Relaxed structures from a DFT study of these cases:
- a single Al adatom on W(110)
- a 2-atom Al cluster on W(110)
- a 3-atom Al cluster on W(110)
- a 4-atom Al cluster on W(110)
- a 5-atom Al cluster on W(110)
- a 6-atom Al cluster on W(110)

They can include metastable forms and reference structures, such as a clean host or a free molecule. Learned potentials proposed many of the starting structures, and made any amorphous part.

A slab (Al6W96), relaxed in RPBE with the first 48 atoms held:
102
Lattice="11.0765 -7.8323 0 7.3843 10.443 0 0 0 25.4863" pbc="T T F"
W 7.384 -5.222 2.023
W 10.153 -5.222 2.023
W 3.692 -2.61 2.023
W 6.462 -2.61 2.023
W 9.231 -2.61 2.023
W 12 -2.61 2.023
W 0 0 2.023
W 2.769 0 2.023
W 5.538 0 2.023
W 8.307 0 2.023
W 11.076 0 2.023
W 13.846 0 2.023
W 1.846 2.61 2.023
W 4.615 2.61 2.023
W 7.384 2.61 2.023
W 10.153 2.61 2.023
W 12.923 2.61 2.023
W 15.692 2.61 2.023
W 3.693 5.222 2.023
W 6.462 5.222 2.023
W 9.231 5.222 2.023
W 12 5.222 2.023
W 5.538 7.832 2.023
W 8.307 7.832 2.023
W 9.231 -6.527 4.284
W 5.538 -3.916 4.284
W 8.307 -3.916 4.284
W 11.076 -3.916 4.284
W 1.846 -1.306 4.284
W 4.615 -1.306 4.284
W 7.384 -1.306 4.284
W 10.153 -1.306 4.284
W 12.923 -1.306 4.284
W 0.923 1.306 4.284
W 3.692 1.306 4.284
W 6.462 1.306 4.284
W 9.231 1.306 4.284
W 12 1.306 4.284
W 14.769 1.306 4.284
W 2.769 3.916 4.284
W 5.538 3.916 4.284
W 8.307 3.916 4.284
W 11.076 3.916 4.284
W 13.846 3.916 4.284
W 4.615 6.527 4.284
W 7.384 6.527 4.284
W 10.153 6.527 4.284
W 6.462 9.138 4.284
W 7.384 -5.218 6.55
W 10.147 -5.227 6.544
W 12.909 -5.23 6.53
W 14.772 -2.594 6.527
W 2.76 -0.01 6.539
W 4.612 2.594 6.528
W 18.448 2.6 6.527
W 6.475 5.23 6.529
W 9.237 5.227 6.544
W 12 5.218 6.55
W 5.548 7.843 6.539
W 8.321 7.843 6.527
W 3.701 -2.614 6.551
W 6.469 -2.611 6.554
W 9.246 -2.613 6.576
W 12.001 -2.604 6.565
W 5.525 -0.006 6.556
W 8.308 0.002 6.59
W 11.076 -0.002 6.589
W 13.859 0.006 6.556
W 7.384 2.604 6.565
W 10.138 2.613 6.576
W 12.915 2.611 6.554
W 15.683 2.614 6.551
W 11.954 -6.581 8.728
W 8.305 -3.922 8.731
W 4.618 -1.325 8.731
W 7.395 -1.321 8.74
W 11.989 1.321 8.74
W 14.765 1.325 8.731
W 17.528 1.329 8.713
W 2.793 3.932 8.672
W 5.514 3.901 8.672
W 11.079 3.923 8.731
W 13.839 3.922 8.731
W 16.593 3.925 8.732
W 10.175 6.518 8.732
W 12.929 6.521 8.731
W 7.43 6.581 8.728
W 9.24 9.114 8.713
W 11.064 -3.993 8.819
W 10.184 -1.317 8.816
W 13.003 -1.251 8.815
W 3.615 1.249 8.789
W 6.381 1.251 8.815
W 9.2 1.317 8.816
W 8.32 3.993 8.819
W 4.692 6.584 8.789
Al 1.875 2.608 10.809
Al 6.433 5.224 10.809
Al 11.999 -2.612 10.891
Al 14.722 -2.584 10.881
Al 4.662 2.584 10.881
Al 7.386 2.612 10.891

A slab (Al6W96), relaxed in PBEsol with the first 48 atoms held:
102
Lattice="10.9275 -7.7269 0 7.285 10.3025 0 0 0 25.1433" pbc="T T F"
W 7.285 -5.151 1.995
W 10.017 -5.151 1.995
W 3.643 -2.575 1.995
W 6.375 -2.575 1.995
W 9.106 -2.575 1.995
W 11.838 -2.575 1.995
W 0 0 1.995
W 2.732 0 1.995
W 5.464 0 1.995
W 8.195 0 1.995
W 10.927 0 1.995
W 13.659 0 1.995
W 1.821 2.575 1.995
W 4.553 2.575 1.995
W 7.285 2.575 1.995
W 10.017 2.575 1.995
W 12.749 2.575 1.995
W 15.481 2.575 1.995
W 3.643 5.151 1.995
W 6.375 5.151 1.995
W 9.106 5.151 1.995
W 11.838 5.151 1.995
W 5.464 7.727 1.995
W 8.195 7.727 1.995
W 9.106 -6.439 4.227
W 5.464 -3.863 4.227
W 8.195 -3.863 4.227
W 10.927 -3.863 4.227
W 1.821 -1.288 4.227
W 4.553 -1.288 4.227
W 7.285 -1.288 4.227
W 10.017 -1.288 4.227
W 12.749 -1.288 4.227
W 0.911 1.288 4.227
W 3.643 1.288 4.227
W 6.375 1.288 4.227
W 9.106 1.288 4.227
W 11.838 1.288 4.227
W 14.57 1.288 4.227
W 2.732 3.863 4.227
W 5.464 3.863 4.227
W 8.195 3.863 4.227
W 10.927 3.863 4.227
W 13.659 3.863 4.227
W 4.553 6.439 4.227
W 7.285 6.44 4.227
W 10.017 6.44 4.227
W 6.375 9.015 4.227
W 12.735 -5.159 6.439
W 14.574 -2.56 6.439
W 2.723 -0.01 6.449
W 4.549 2.56 6.439
W 18.199 2.565 6.436
W 6.388 5.159 6.439
W 5.472 7.737 6.449
W 8.209 7.738 6.436
W 10.009 -5.156 6.452
W 7.284 -5.147 6.458
W 3.651 -2.579 6.46
W 6.382 -2.575 6.462
W 9.12 -2.577 6.482
W 11.838 -2.569 6.473
W 5.452 -0.006 6.463
W 8.197 0.001 6.495
W 10.926 -0.001 6.495
W 13.671 0.006 6.463
W 7.285 2.569 6.473
W 10.003 2.578 6.482
W 12.741 2.575 6.462
W 15.471 2.579 6.46
W 11.838 5.147 6.458
W 9.113 5.156 6.452
W 11.791 -6.494 8.607
W 8.191 -3.869 8.615
W 4.557 -1.307 8.616
W 7.295 -1.303 8.623
W 11.828 1.303 8.623
W 14.566 1.308 8.616
W 17.292 1.311 8.599
W 5.444 3.848 8.556
W 2.752 3.879 8.556
W 10.932 3.869 8.615
W 13.654 3.87 8.613
W 16.369 3.873 8.615
W 10.039 6.43 8.615
W 12.754 6.432 8.613
W 7.331 6.494 8.606
W 9.116 8.991 8.599
W 10.912 -3.938 8.693
W 10.045 -1.299 8.695
W 12.823 -1.233 8.691
W 3.568 1.233 8.666
W 6.3 1.233 8.691
W 9.078 1.299 8.695
W 8.211 3.938 8.693
W 4.627 6.494 8.666
Al 11.815 -2.565 10.733
Al 14.517 -2.545 10.73
Al 4.606 2.545 10.73
Al 1.843 2.574 10.659
Al 7.308 2.566 10.733
Al 6.353 5.154 10.66

A slab (Al6W96), relaxed in RPBE with the first 48 atoms held:
102
Lattice="11.0765 -7.8323 0 7.3843 10.443 0 0 0 25.4863" pbc="T T F"
W 7.384 -5.222 2.023
W 10.153 -5.222 2.023
W 3.692 -2.61 2.023
W 6.462 -2.61 2.023
W 9.231 -2.61 2.023
W 12 -2.61 2.023
W 0 0 2.023
W 2.769 0 2.023
W 5.538 0 2.023
W 8.307 0 2.023
W 11.076 0 2.023
W 13.846 0 2.023
W 1.846 2.61 2.023
W 4.615 2.61 2.023
W 7.384 2.61 2.023
W 10.153 2.61 2.023
W 12.923 2.61 2.023
W 15.692 2.61 2.023
W 3.693 5.222 2.023
W 6.462 5.222 2.023
W 9.231 5.222 2.023
W 12 5.222 2.023
W 5.538 7.832 2.023
W 8.307 7.832 2.023
W 9.231 -6.527 4.284
W 5.538 -3.916 4.284
W 8.307 -3.916 4.284
W 11.076 -3.916 4.284
W 1.846 -1.306 4.284
W 4.615 -1.306 4.284
W 7.384 -1.306 4.284
W 10.153 -1.306 4.284
W 12.923 -1.306 4.284
W 0.923 1.306 4.284
W 3.692 1.306 4.284
W 6.462 1.306 4.284
W 9.231 1.306 4.284
W 12 1.306 4.284
W 14.769 1.306 4.284
W 2.769 3.916 4.284
W 5.538 3.916 4.284
W 8.307 3.916 4.284
W 11.076 3.916 4.284
W 13.846 3.916 4.284
W 4.615 6.527 4.284
W 7.384 6.527 4.284
W 10.153 6.527 4.284
W 6.462 9.138 4.284
W 10.159 -5.214 6.534
W 12.928 -5.203 6.526
W 11.995 -2.592 6.528
W 0.006 0.004 6.54
W 2.77 0.015 6.55
W 8.305 -0.002 6.546
W 11.073 0.01 6.548
W 13.841 -0.006 6.549
W 4.626 2.6 6.548
W 7.39 2.607 6.548
W 3.679 5.202 6.514
W 6.454 5.207 6.539
W 5.537 7.826 6.538
W 6.465 -2.622 6.562
W 9.224 -2.61 6.556
W 5.543 -0.008 6.552
W 10.155 2.618 6.553
W 12.93 2.61 6.576
W 15.689 2.594 6.551
W 9.228 5.228 6.569
W 11.998 5.226 6.578
W 14.766 5.217 6.566
W 8.308 7.832 6.568
W 11.072 7.834 6.574
W 11.098 -3.844 8.732
W 4.63 -1.309 8.741
W 7.394 -1.312 8.73
W 10.133 -1.275 8.737
W 12.901 -1.296 8.72
W 3.717 1.3 8.724
W 6.477 1.295 8.735
W 9.228 1.311 8.731
W 11.99 1.308 8.745
W 2.787 3.922 8.696
W 5.56 3.9 8.727
W 8.315 3.904 8.741
W 11.067 3.92 8.741
W 16.604 3.895 8.724
W 4.563 6.454 8.698
W 12.931 6.508 8.744
W 12.045 -6.432 8.759
W 8.328 -3.907 8.793
W 1.888 -1.239 8.785
W 14.747 1.247 8.809
W 13.836 3.88 8.796
W 7.333 6.463 8.779
W 10.121 6.543 8.832
W 6.476 9.127 8.798
Al 10.279 -5.291 10.755
Al 5.427 7.539 10.842
Al 0.378 0.045 10.895
Al 15.981 2.512 10.919
Al 8.295 7.794 10.879
Al 6.556 8.994 12.649

A slab (Al6W96), relaxed in PBEsol with the first 48 atoms held:
102
Lattice="10.9275 -7.7269 0 7.285 10.3025 0 0 0 25.1433" pbc="T T F"
W 7.285 -5.151 1.995
W 10.017 -5.151 1.995
W 3.643 -2.575 1.995
W 6.375 -2.575 1.995
W 9.106 -2.575 1.995
W 11.838 -2.575 1.995
W 0 0 1.995
W 2.732 0 1.995
W 5.464 0 1.995
W 8.195 0 1.995
W 10.927 0 1.995
W 13.659 0 1.995
W 1.821 2.575 1.995
W 4.553 2.575 1.995
W 7.285 2.575 1.995
W 10.017 2.575 1.995
W 12.749 2.575 1.995
W 15.481 2.575 1.995
W 3.643 5.151 1.995
W 6.375 5.151 1.995
W 9.106 5.151 1.995
W 11.838 5.151 1.995
W 5.464 7.727 1.995
W 8.195 7.727 1.995
W 9.106 -6.439 4.227
W 5.464 -3.863 4.227
W 8.195 -3.863 4.227
W 10.927 -3.863 4.227
W 1.821 -1.288 4.227
W 4.553 -1.288 4.227
W 7.285 -1.288 4.227
W 10.017 -1.288 4.227
W 12.749 -1.288 4.227
W 0.911 1.288 4.227
W 3.643 1.288 4.227
W 6.375 1.288 4.227
W 9.106 1.288 4.227
W 11.838 1.288 4.227
W 14.57 1.288 4.227
W 2.732 3.863 4.227
W 5.464 3.863 4.227
W 8.195 3.863 4.227
W 10.927 3.863 4.227
W 13.659 3.863 4.227
W 4.553 6.439 4.227
W 7.285 6.44 4.227
W 10.017 6.44 4.227
W 6.375 9.015 4.227
W 10.022 -5.143 6.443
W 12.754 -5.134 6.435
W 11.834 -2.557 6.438
W 3.63 5.132 6.424
W 6.368 5.137 6.447
W 5.464 7.722 6.447
W 6.378 -2.586 6.47
W 9.098 -2.573 6.464
W 0.005 0.003 6.451
W 2.733 0.014 6.458
W 5.467 -0.008 6.46
W 8.193 -0.002 6.454
W 10.924 0.009 6.457
W 13.654 -0.004 6.457
W 4.563 2.565 6.458
W 7.291 2.573 6.457
W 10.019 2.582 6.46
W 12.755 2.576 6.483
W 15.478 2.56 6.46
W 14.565 5.147 6.474
W 9.106 5.157 6.477
W 11.837 5.154 6.485
W 8.196 7.726 6.477
W 10.924 7.727 6.481
W 11.883 -6.343 8.635
W 10.948 -3.79 8.61
W 15.426 -1.362 8.573
W 4.569 -1.293 8.625
W 7.292 -1.293 8.613
W 9.996 -1.258 8.619
W 12.727 -1.278 8.606
W 3.668 1.281 8.611
W 6.389 1.279 8.617
W 9.104 1.293 8.613
W 11.828 1.291 8.629
W 5.485 3.846 8.612
W 16.381 3.846 8.601
W 2.75 3.869 8.583
W 8.203 3.851 8.624
W 10.919 3.866 8.624
W 12.757 6.422 8.629
W 8.216 -3.853 8.674
W 1.865 -1.226 8.662
W 14.547 1.232 8.686
W 13.649 3.83 8.679
W 7.236 6.375 8.656
W 9.989 6.452 8.709
W 6.39 9.003 8.68
Al 10.132 -5.212 10.609
Al 0.382 0.046 10.741
Al 5.347 7.437 10.691
Al 8.189 7.682 10.73
Al 15.753 2.489 10.765
Al 6.464 8.883 12.468
